Relaxed surfaces of Hf7C5Bi4 (P-3m1)

Miller indices refer to the conventional cell with roughly a = 3.3 Å, c = 27.8 Å. A slab's termination, or an adsorbate's site, needn't be the most stable one. Unless it was free, the lattice is the bulk crystal's, which may come from another functional.

A (0001) slab with H added as an adsorbate (Bi16C20HHf28), relaxed in RPBE with the first 36 atoms held:
65
Lattice="6.6974 0 0 -3.3487 5.8001 0 0 0 41.9465" pbc="T T F"
Bi 0 1.933 6.23
Bi 3.349 1.933 6.23
Bi -1.674 4.833 6.23
Bi 1.674 4.833 6.23
Hf 0 0 8.796
Hf 3.349 0 8.796
Hf -1.674 2.9 8.796
Hf 1.674 2.9 8.796
C 1.674 0.967 9.944
C 5.023 0.967 9.944
C 0 3.867 9.944
C 3.349 3.867 9.944
Hf 0 1.933 11.386
Hf 3.349 1.933 11.386
Hf -1.674 4.833 11.386
Hf 1.674 4.833 11.386
C 0 0 12.676
C 3.349 0 12.676
C -1.674 2.9 12.676
C 1.674 2.9 12.676
Hf 1.674 0.967 13.966
Hf 5.023 0.967 13.966
Hf 0 3.867 13.966
Hf 3.349 3.867 13.966
C 0 1.933 15.408
C 3.349 1.933 15.408
C -1.674 4.833 15.408
C 1.674 4.833 15.408
Hf 0 0 16.554
Hf 3.349 0 16.554
Hf -1.674 2.9 16.554
Hf 1.674 2.9 16.554
Bi 1.674 0.967 19.102
Bi 5.023 0.967 19.102
Bi 0 3.867 19.102
Bi 3.349 3.867 19.102
Bi -1.674 2.9 25.124
Bi 1.674 2.902 25.13
Bi 0.002 5.799 25.13
Bi 3.347 5.799 25.13
Hf -0.003 1.935 27.685
Hf 3.352 1.935 27.685
Hf -1.674 4.83 27.685
Hf 1.674 4.833 27.692
C 1.674 0.967 28.856
C 5.023 0.968 28.856
C -0.001 3.866 28.856
C 3.35 3.866 28.856
Hf 0.002 0.001 30.242
Hf 3.347 0.001 30.242
Hf -1.674 2.9 30.237
Hf 1.674 2.898 30.242
C 0.004 1.931 31.621
C 3.345 1.931 31.621
C -1.674 4.838 31.621
C 1.674 4.833 31.643
Hf 1.674 0.967 32.815
Hf 5.023 0.974 32.796
Hf -0.006 3.863 32.796
Hf 3.355 3.863 32.796
H 1.674 0.967 34.774
Bi -1.674 2.9 35.316
Bi 1.674 3.022 35.377
Bi 0.106 5.739 35.377
Bi 3.243 5.739 35.377

A (0001) slab with H added as an adsorbate (Bi16C20HHf28), relaxed in RPBE with the first 28 atoms held:
65
Lattice="6.6974 0 0 -3.3487 5.8001 0 0 0 41.9465" pbc="T T F"
Bi 0 0 6.226
Bi 3.349 0 6.226
Bi -1.674 2.9 6.226
Bi 1.674 2.9 6.226
Hf 1.674 0.967 8.8
Hf 5.023 0.967 8.8
Hf 0 3.867 8.8
Hf 3.349 3.867 8.8
C 0 1.933 9.961
C 3.349 1.933 9.961
C -1.674 4.833 9.961
C 1.674 4.833 9.961
Hf 0 0 11.345
Hf 3.349 0 11.345
Hf -1.674 2.9 11.345
Hf 1.674 2.9 11.345
C 1.674 0.967 12.729
C 5.023 0.967 12.729
C 0 3.867 12.729
C 3.349 3.867 12.729
Hf 0 1.933 13.891
Hf 3.349 1.933 13.891
Hf -1.674 4.833 13.891
Hf 1.674 4.833 13.891
Bi 0 0 16.441
Bi 3.349 0 16.441
Bi -1.674 2.9 16.441
Bi 1.674 2.9 16.441
Bi 1.673 0.966 22.613
Bi 5.024 0.966 22.613
Bi 0 3.867 22.605
Bi 3.349 3.868 22.613
Hf 0 0 25.171
Hf -1.673 2.901 25.169
Hf 1.673 2.901 25.169
Hf 0 5.798 25.169
C 0 1.935 26.326
C 3.349 1.933 26.321
C -1.673 4.833 26.326
C 1.673 4.833 26.326
Hf 1.674 0.966 27.76
Hf 5.024 0.966 27.76
Hf 0 3.867 27.763
Hf 3.349 3.867 27.76
C 0 0 29.072
C 3.349 0.002 29.065
C 1.676 2.899 29.065
C 5.021 2.899 29.065
Hf 0 1.933 30.362
Hf 3.349 1.933 30.354
Hf -1.675 4.834 30.362
Hf 1.675 4.834 30.362
C 1.672 0.966 31.8
C 5.025 0.966 31.8
C 0 3.867 31.819
C 3.349 3.869 31.8
Hf 0 0 32.981
Hf 3.349 0.008 32.963
Hf 1.682 2.896 32.963
Hf 5.016 2.896 32.963
H 0 0 34.931
Bi 3.349 1.933 35.486
Bi 0 2.056 35.541
Bi -1.568 4.772 35.541
Bi 1.568 4.772 35.541

A (0001) slab with H added as an adsorbate (Bi16C20HHf28), relaxed in RPBE with the first 28 atoms held:
65
Lattice="6.6974 0 0 -3.3487 5.8001 0 0 0 41.9465" pbc="T T F"
Bi 0 0 6.226
Bi 3.349 0 6.226
Bi -1.674 2.9 6.226
Bi 1.674 2.9 6.226
Hf 1.674 0.967 8.8
Hf 5.023 0.967 8.8
Hf 0 3.867 8.8
Hf 3.349 3.867 8.8
C 0 1.933 9.961
C 3.349 1.933 9.961
C -1.674 4.833 9.961
C 1.674 4.833 9.961
Hf 0 0 11.345
Hf 3.349 0 11.345
Hf -1.674 2.9 11.345
Hf 1.674 2.9 11.345
C 1.674 0.967 12.729
C 5.023 0.967 12.729
C 0 3.867 12.729
C 3.349 3.867 12.729
Hf 0 1.933 13.891
Hf 3.349 1.933 13.891
Hf -1.674 4.833 13.891
Hf 1.674 4.833 13.891
Bi 0 0 16.441
Bi 3.349 0 16.441
Bi -1.674 2.9 16.441
Bi 1.674 2.9 16.441
Bi 1.674 0.967 22.804
Bi 5.023 0.965 22.804
Bi 0.001 3.867 22.804
Bi 3.348 3.867 22.804
Hf 0 0 25.361
Hf 3.348 0 25.361
Hf -1.674 2.9 25.364
Hf 1.674 2.9 25.361
C 0 1.933 26.512
C 3.349 1.933 26.512
C -1.674 4.833 26.512
C 1.674 4.833 26.512
Hf 1.674 0.967 27.958
Hf 5.023 0.965 27.962
Hf 0.002 3.868 27.962
Hf 3.347 3.868 27.962
C 0.003 0.001 29.255
C 3.346 0.001 29.255
C -1.674 2.9 29.253
C 1.674 2.897 29.255
Hf 0.005 1.93 30.551
Hf 3.344 1.93 30.551
Hf -1.674 4.839 30.551
Hf 1.674 4.833 30.563
C 1.674 0.967 32.014
C 5.023 0.968 31.99
C -0.001 3.866 31.99
C 3.349 3.866 31.99
Hf -1.674 2.9 33.1
Hf 1.674 2.903 33.166
Hf 0.003 5.799 33.166
Hf 3.346 5.799 33.166
Bi -0.041 1.957 35.725
Bi 3.389 1.957 35.725
Bi -1.674 4.786 35.725
Bi 1.674 4.833 35.741
H 1.674 0.967 36.711

A (0001) slab with H added as an adsorbate (Bi16C20HHf28), relaxed in RPBE with the first 36 atoms held:
65
Lattice="6.6974 0 0 -3.3487 5.8001 0 0 0 41.9465" pbc="T T F"
Bi 0 1.933 6.23
Bi 3.349 1.933 6.23
Bi -1.674 4.833 6.23
Bi 1.674 4.833 6.23
Hf 0 0 8.796
Hf 3.349 0 8.796
Hf -1.674 2.9 8.796
Hf 1.674 2.9 8.796
C 1.674 0.967 9.944
C 5.023 0.967 9.944
C 0 3.867 9.944
C 3.349 3.867 9.944
Hf 0 1.933 11.386
Hf 3.349 1.933 11.386
Hf -1.674 4.833 11.386
Hf 1.674 4.833 11.386
C 0 0 12.676
C 3.349 0 12.676
C -1.674 2.9 12.676
C 1.674 2.9 12.676
Hf 1.674 0.967 13.966
Hf 5.023 0.967 13.966
Hf 0 3.867 13.966
Hf 3.349 3.867 13.966
C 0 1.933 15.408
C 3.349 1.933 15.408
C -1.674 4.833 15.408
C 1.674 4.833 15.408
Hf 0 0 16.554
Hf 3.349 0 16.554
Hf -1.674 2.9 16.554
Hf 1.674 2.9 16.554
Bi 1.674 0.967 19.102
Bi 5.023 0.967 19.102
Bi 0 3.867 19.102
Bi 3.349 3.867 19.102
Bi 3.349 0 25.712
Bi 1.677 2.902 25.72
Bi 5.02 2.902 25.72
Bi 3.349 5.797 25.72
Hf 0 1.933 28.268
Hf 3.349 1.929 28.281
Hf -1.67 4.836 28.281
Hf 1.67 4.836 28.281
C 1.674 0.967 29.446
C 5.023 0.967 29.446
C 0 3.867 29.446
C 3.349 3.867 29.431
Hf 0 0.006 30.834
Hf -1.669 2.897 30.834
Hf 1.669 2.897 30.834
Hf 3.349 0 30.856
C 0 1.933 32.08
C 3.349 1.929 32.25
C -1.671 4.835 32.25
C 1.671 4.835 32.25
Hf 1.627 0.994 33.41
Hf 5.071 0.994 33.41
Hf 0 3.812 33.41
Hf 3.349 3.867 33.404
H 0 1.933 34.332
Bi 3.349 0 35.923
Bi 1.717 2.925 36.078
Bi 4.98 2.925 36.078
Bi 3.349 5.751 36.078

A (0001) slab with Cl added as an adsorbate (Bi16C20ClHf28), relaxed in RPBE with the first 28 atoms held:
65
Lattice="6.6974 0 0 -3.3487 5.8001 0 0 0 41.9465" pbc="T T F"
Bi 0 0 6.226
Bi 3.349 0 6.226
Bi -1.674 2.9 6.226
Bi 1.674 2.9 6.226
Hf 1.674 0.967 8.8
Hf 5.023 0.967 8.8
Hf 0 3.867 8.8
Hf 3.349 3.867 8.8
C 0 1.933 9.961
C 3.349 1.933 9.961
C -1.674 4.833 9.961
C 1.674 4.833 9.961
Hf 0 0 11.345
Hf 3.349 0 11.345
Hf -1.674 2.9 11.345
Hf 1.674 2.9 11.345
C 1.674 0.967 12.729
C 5.023 0.967 12.729
C 0 3.867 12.729
C 3.349 3.867 12.729
Hf 0 1.933 13.891
Hf 3.349 1.933 13.891
Hf -1.674 4.833 13.891
Hf 1.674 4.833 13.891
Bi 0 0 16.441
Bi 3.349 0 16.441
Bi -1.674 2.9 16.441
Bi 1.674 2.9 16.441
Bi 1.674 0.968 22.218
Bi 5.023 0.967 22.217
Bi 0 3.868 22.217
Bi 3.349 3.868 22.217
Hf -0.001 0.001 24.779
Hf 3.349 0.001 24.779
Hf -1.674 2.901 24.779
Hf 1.674 2.903 24.779
C 0 1.935 25.926
C 3.349 1.935 25.926
C -1.674 4.834 25.927
C 1.674 4.835 25.929
Hf 1.674 0.968 27.375
Hf 5.023 0.969 27.378
Hf 0 3.868 27.379
Hf 3.348 3.868 27.379
C 0 0.002 28.67
C 3.349 0.002 28.67
C -1.674 2.902 28.672
C 1.674 2.9 28.67
Hf 0.005 1.932 29.967
Hf 3.344 1.932 29.967
Hf -1.674 4.842 29.966
Hf 1.674 4.835 29.979
C 1.674 0.969 31.427
C 5.023 0.963 31.414
C 0.004 3.871 31.411
C 3.345 3.871 31.411
Hf -1.674 2.901 32.528
Hf 0.004 0.001 32.584
Hf 3.345 0.001 32.584
Hf 1.674 2.902 32.58
Bi -0.032 1.961 35.211
Bi 3.38 1.961 35.211
Bi -1.674 4.804 35.247
Bi 1.674 4.841 35.199
Cl 1.674 0.888 37.658

A (0001) slab with Cl added as an adsorbate (Bi16C20ClHf28), relaxed in RPBE with the first 36 atoms held:
65
Lattice="6.6974 0 0 -3.3487 5.8001 0 0 0 41.9465" pbc="T T F"
Bi 0 1.933 6.23
Bi 3.349 1.933 6.23
Bi -1.674 4.833 6.23
Bi 1.674 4.833 6.23
Hf 0 0 8.796
Hf 3.349 0 8.796
Hf -1.674 2.9 8.796
Hf 1.674 2.9 8.796
C 1.674 0.967 9.944
C 5.023 0.967 9.944
C 0 3.867 9.944
C 3.349 3.867 9.944
Hf 0 1.933 11.386
Hf 3.349 1.933 11.386
Hf -1.674 4.833 11.386
Hf 1.674 4.833 11.386
C 0 0 12.676
C 3.349 0 12.676
C -1.674 2.9 12.676
C 1.674 2.9 12.676
Hf 1.674 0.967 13.966
Hf 5.023 0.967 13.966
Hf 0 3.867 13.966
Hf 3.349 3.867 13.966
C 0 1.933 15.408
C 3.349 1.933 15.408
C -1.674 4.833 15.408
C 1.674 4.833 15.408
Hf 0 0 16.554
Hf 3.349 0 16.554
Hf -1.674 2.9 16.554
Hf 1.674 2.9 16.554
Bi 1.674 0.967 19.102
Bi 5.023 0.967 19.102
Bi 0 3.867 19.102
Bi 3.349 3.867 19.102
Bi 0 0 25.312
Bi 3.349 0 25.312
Bi -1.674 2.9 25.312
Bi 1.674 2.9 25.313
Hf 0.001 1.934 27.877
Hf 3.347 1.934 27.877
Hf -1.674 4.833 27.875
Hf 1.674 4.832 27.877
C 1.674 0.965 29.038
C 5.023 0.967 29.037
C -0.001 3.867 29.038
C 3.35 3.867 29.038
Hf -1.674 2.905 30.431
Hf 1.674 2.9 30.443
Hf -3.344 5.797 30.431
Hf -0.005 5.797 30.431
C 0.004 1.936 31.814
C 3.345 1.936 31.814
C -1.674 4.833 31.83
C 1.674 4.829 31.814
Hf 5.023 0.967 32.943
Hf 1.674 0.964 33.002
Hf -0.003 3.868 33.002
Hf 3.351 3.868 33.002
Bi 3.381 0.018 35.629
Bi 6.665 0.018 35.629
Bi 1.674 2.9 35.613
Bi 5.023 2.863 35.629
Cl -1.674 4.833 38.061
